Relaxed point defects in LuYO3 (P63/mmc)

Each is one defect in a periodic cell, named by the atoms that it adds and removes. Nearby atoms may have rearranged, and its site needn't be the most stable one. Unless it was free, the lattice is the bulk crystal's, which may come from another functional.

Zr in place of one Y atom (Lu14O42Y13Zr, charge +1), loosely relaxed in HSE06:
70
Lattice="7.2953 6.3179 0 -1.8238 9.4769 0 0 0 12.6936" pbc="T T T"
Y 1.834 9.438 0.233
Zr -1.809 9.462 0.173
Y 5.496 9.47 0.229
O 1.793 5.292 0.922
O 1.828 11.667 0.944
O 5.457 11.726 0.939
O 0.1 1.966 1.008
O 5.555 5.318 0.971
O 3.676 8.284 1
O -0.159 8.399 1.019
O 1.827 9.473 2.822
O 5.488 9.506 2.802
O 0.001 0.014 3.043
Lu 1.824 5.286 3.109
Lu 1.814 11.591 3.139
Lu 5.478 11.614 3.134
Lu -0.013 2.111 3.235
Lu 5.479 5.282 3.19
Lu 3.662 8.448 3.197
O 1.809 3.17 3.305
Lu -0.003 8.457 3.251
O 3.654 6.338 3.383
O 0.006 6.352 3.387
O 3.639 12.647 3.383
O 1.839 5.245 5.313
O 5.491 11.446 5.318
O 1.808 11.477 5.326
O -0.103 2.087 5.404
O 5.56 5.3 5.37
O 0.017 8.522 5.421
O 3.628 8.542 5.375
Y 1.824 3.155 6.222
Y 0.025 6.287 6.193
Y 3.649 6.326 6.192
Y 3.667 12.598 6.168
Y 7.27 6.317 6.565
Y 1.815 9.516 6.558
Y 5.457 9.495 6.556
O 3.675 4.197 7.329
O 5.486 13.543 7.327
O 0.092 4.26 7.376
O 1.821 7.272 7.353
O 5.336 7.328 7.374
O -0.003 10.668 7.383
O 3.648 10.659 7.401
O 5.47 15.766 9.136
O 1.816 9.466 9.289
O 5.478 9.456 9.309
Lu 0.009 4.193 9.548
Lu 3.658 4.198 9.502
Lu 5.495 7.349 9.545
Lu 1.822 7.356 9.526
Lu 5.468 13.671 9.486
Lu -0.018 10.497 9.554
Lu 3.65 10.506 9.583
O 1.838 3.13 9.841
O 3.657 6.316 9.835
O -0.013 6.304 9.857
O 3.659 12.618 9.873
O -0.101 4.147 11.748
O 3.638 4.224 11.713
O 5.713 7.326 11.74
O 1.814 7.492 11.725
O 5.46 13.986 11.679
O -0.132 10.349 11.75
O 3.651 10.408 11.772
Y 1.816 3.144 12.539
Y 3.654 6.334 12.514
Y -0.025 6.355 12.507
Y 3.636 12.651 12.505

Zr in place of one Y atom (Lu14O42Y13Zr, atomic moments summing to 0.5 μB), relaxed in HSE06:
70
Lattice="7.2953 6.3179 0 -1.8238 9.4769 0 0 0 12.6936" pbc="T T T"
Y 1.83 9.421 0.231
Zr -1.813 9.46 0.182
Y 5.503 9.476 0.224
O 1.775 5.299 0.915
O 1.822 11.656 0.933
O 5.45 11.731 0.93
O 0.119 1.975 1.021
O 5.54 5.336 0.978
O 3.679 8.28 1
O -0.169 8.373 1.035
O 1.825 9.469 2.819
O 5.492 9.513 2.798
O 0 0.019 3.055
Lu 1.825 5.289 3.087
Lu 1.812 11.591 3.129
Lu 5.477 11.623 3.123
Lu -0.009 2.118 3.24
Lu 5.474 5.288 3.184
Lu 3.664 8.454 3.199
O 1.813 3.175 3.303
Lu -0.005 8.457 3.257
O 3.651 6.345 3.386
O 0.006 6.351 3.41
O 3.634 12.653 3.368
O 1.85 5.239 5.3
O 5.487 11.444 5.304
O 1.806 11.472 5.313
O -0.093 2.082 5.406
O 5.561 5.306 5.364
O 0.013 8.525 5.422
O 3.635 8.54 5.371
Y 1.836 3.157 6.231
Y 0.031 6.282 6.182
Y 3.65 6.327 6.197
Y 3.661 12.599 6.17
Y 7.273 6.318 6.578
Y 1.825 9.503 6.594
Y 5.468 9.508 6.59
O 3.693 4.185 7.323
O 0.093 4.256 7.342
O 1.824 7.272 7.319
O 5.476 13.537 7.318
O 5.34 7.336 7.381
O 0.006 10.662 7.393
O 3.65 10.671 7.387
O 5.472 15.764 9.118
O 1.862 9.39 9.235
O 5.52 9.532 9.26
Lu 0.133 4.265 9.537
Lu 3.527 4.261 9.513
Lu 1.833 7.206 9.514
Lu 5.377 13.675 9.484
Lu 5.557 7.428 9.559
Lu 0.024 10.398 9.571
Lu 3.649 10.502 9.573
O 1.834 2.985 9.942
O -0.131 6.377 9.927
O 3.781 6.397 9.94
O 3.58 12.613 9.894
O -0.108 4.145 11.74
O 3.626 4.233 11.729
O 1.804 7.496 11.716
O 5.403 14.01 11.688
O 5.759 7.372 11.763
O -0.121 10.286 11.775
O 3.647 10.392 11.77
Y 1.806 3.135 12.488
Y 3.656 6.348 12.461
Y -0.038 6.358 12.454
Y 3.616 12.647 12.473

Zr in place of one Y atom (Lu14O42Y13Zr, charge -1), relaxed in HSE06:
70
Lattice="7.2953 6.3179 0 -1.8238 9.4769 0 0 0 12.6936" pbc="T T T"
Zr 7.285 6.324 0.032
Y -0.022 6.337 0.212
Y 1.76 9.493 0.207
Y 3.607 12.651 0.194
O 1.941 5.228 0.942
O 3.748 8.375 0.899
O 0.034 2.002 0.953
O 5.601 5.425 1.011
O 5.436 11.471 0.971
O 1.673 11.653 0.991
O -0.22 8.562 1.071
O 0.015 6.329 2.822
O 1.835 9.455 2.823
O 3.647 12.643 2.84
Lu 1.848 5.26 3.127
Lu 3.678 8.409 3.099
Lu 0.023 2.08 3.158
Lu 5.508 5.261 3.237
Lu 1.842 11.569 3.183
Lu 5.481 11.592 3.174
O 3.674 6.306 3.328
Lu 0.018 8.417 3.294
O -1.797 9.466 3.274
O 1.843 3.155 3.441
O 5.495 9.479 3.371
O -0.009 2.028 5.335
O 1.71 5.35 5.299
O 3.533 8.46 5.272
O 1.978 11.535 5.332
O 5.5 11.692 5.329
O 5.479 5.188 5.398
O 0.097 8.416 5.441
Y 1.827 3.159 6.139
Y 5.465 9.476 6.144
Y 3.624 6.317 6.231
Y 0.004 0.035 6.568
Y 0.02 6.303 6.59
Y 1.887 9.462 6.554
Y 3.659 12.652 6.602
O -0.01 4.095 7.334
O 3.483 4.228 7.319
O 5.362 7.477 7.281
O 3.799 10.423 7.343
O 0.09 10.702 7.283
O 5.508 13.694 7.331
O 1.933 7.297 7.423
O 0.138 0.138 9.057
O 1.8 9.489 9.249
O 3.623 12.483 9.189
O -0.1 6.317 9.294
Lu 5.461 7.18 9.444
Lu -0.03 4.218 9.529
Lu 3.807 4.347 9.499
Lu 3.667 10.435 9.539
Lu 0.054 10.659 9.468
Lu 5.286 13.815 9.513
Lu 1.68 7.406 9.62
O 1.833 3.255 9.932
O 5.49 9.444 9.971
O 3.483 6.475 10.062
O 3.797 4.172 11.729
O 5.73 7.259 11.685
O -0.129 10.364 11.676
O 3.492 10.58 11.742
O 0.003 4.37 11.752
O 1.63 7.485 11.834
O 5.482 13.841 11.758
Y 1.854 3.198 12.415
Y 3.669 6.344 12.437
Y 5.467 9.496 12.417

One O vacancy (Lu18O53Y18), relaxed in r2SCAN:
89
Lattice="-10.943 0 0 5.4715 -9.4769 0 0 0 12.6936" pbc="T T T"
Y -1.824 -9.475 0.006
Y 1.824 -9.475 0.006
Y -3.646 -6.319 0.006
Y 0 -6.318 0.002
Y 3.646 -6.319 0.006
Y -5.471 -3.159 0.002
Y -1.822 -3.16 0.006
Y 1.822 -3.16 0.006
O -5.471 -7.383 1.009
O -1.822 -7.37 0.994
O 1.822 -7.37 0.994
O -7.296 -4.212 0.993
O -3.647 -4.212 0.993
O 0 -4.214 0.994
O -5.471 -1.052 0.993
O -9.129 -1.047 1.009
O -1.814 -1.047 1.009
Lu -5.471 -7.393 3.173
Lu -1.829 -7.374 3.173
Lu 1.829 -7.374 3.173
O -7.285 -6.323 3.173
O -3.658 -6.323 3.173
O 0 -6.318 3.173
Lu -7.294 -4.211 3.173
Lu -3.649 -4.211 3.173
Lu 0 -4.207 3.173
O -5.471 -3.159 3.173
O -9.118 -3.147 3.173
O -1.825 -3.147 3.173
Lu -5.471 -1.055 3.173
Lu -9.138 -1.042 3.173
Lu -1.805 -1.042 3.173
O -7.305 -0.006 3.173
O -3.638 -0.006 3.173
O -5.471 -7.383 5.338
O -9.129 -1.047 5.338
O -1.814 -1.047 5.338
O -1.822 -7.37 5.353
O 1.822 -7.37 5.353
O -7.296 -4.212 5.353
O -3.647 -4.212 5.353
O 0 -4.214 5.353
O -5.471 -1.052 5.353
Y -1.824 -9.475 6.341
Y 1.824 -9.475 6.341
Y -3.646 -6.319 6.341
Y 0 -6.318 6.345
Y 3.646 -6.319 6.341
Y -5.471 -3.159 6.345
Y -1.822 -3.16 6.341
Y 1.822 -3.16 6.341
Y 0 0 6.36
O -3.643 -8.422 7.339
O 0 -8.426 7.338
O 3.643 -8.422 7.339
O -5.471 -5.27 7.337
O -1.825 -5.264 7.338
O 1.825 -5.264 7.338
O -7.3 -2.104 7.337
O -3.643 -2.104 7.337
O 0 -2.111 7.339
Lu -3.646 -8.423 9.52
Lu 0 -8.424 9.52
Lu 3.646 -8.423 9.52
O -3.648 -6.318 9.52
O 0 -6.318 9.52
O 3.648 -6.318 9.52
Lu -5.471 -5.266 9.52
Lu -1.824 -5.265 9.52
Lu 1.824 -5.265 9.52
O -5.471 -3.159 9.52
O -1.824 -3.159 9.52
O 1.824 -3.159 9.52
Lu -7.296 -2.105 9.52
Lu -3.647 -2.105 9.52
Lu 0 -2.108 9.52
O -7.295 0 9.52
O -3.648 0 9.52
O 0 0 9.52
O -3.643 -8.422 11.701
O 0 -8.426 11.702
O 3.643 -8.422 11.701
O -5.471 -5.27 11.704
O -1.825 -5.264 11.702
O 1.825 -5.264 11.702
O -7.3 -2.104 11.704
O -3.643 -2.104 11.704
O 0 -2.111 11.701
Y 0 0 12.681
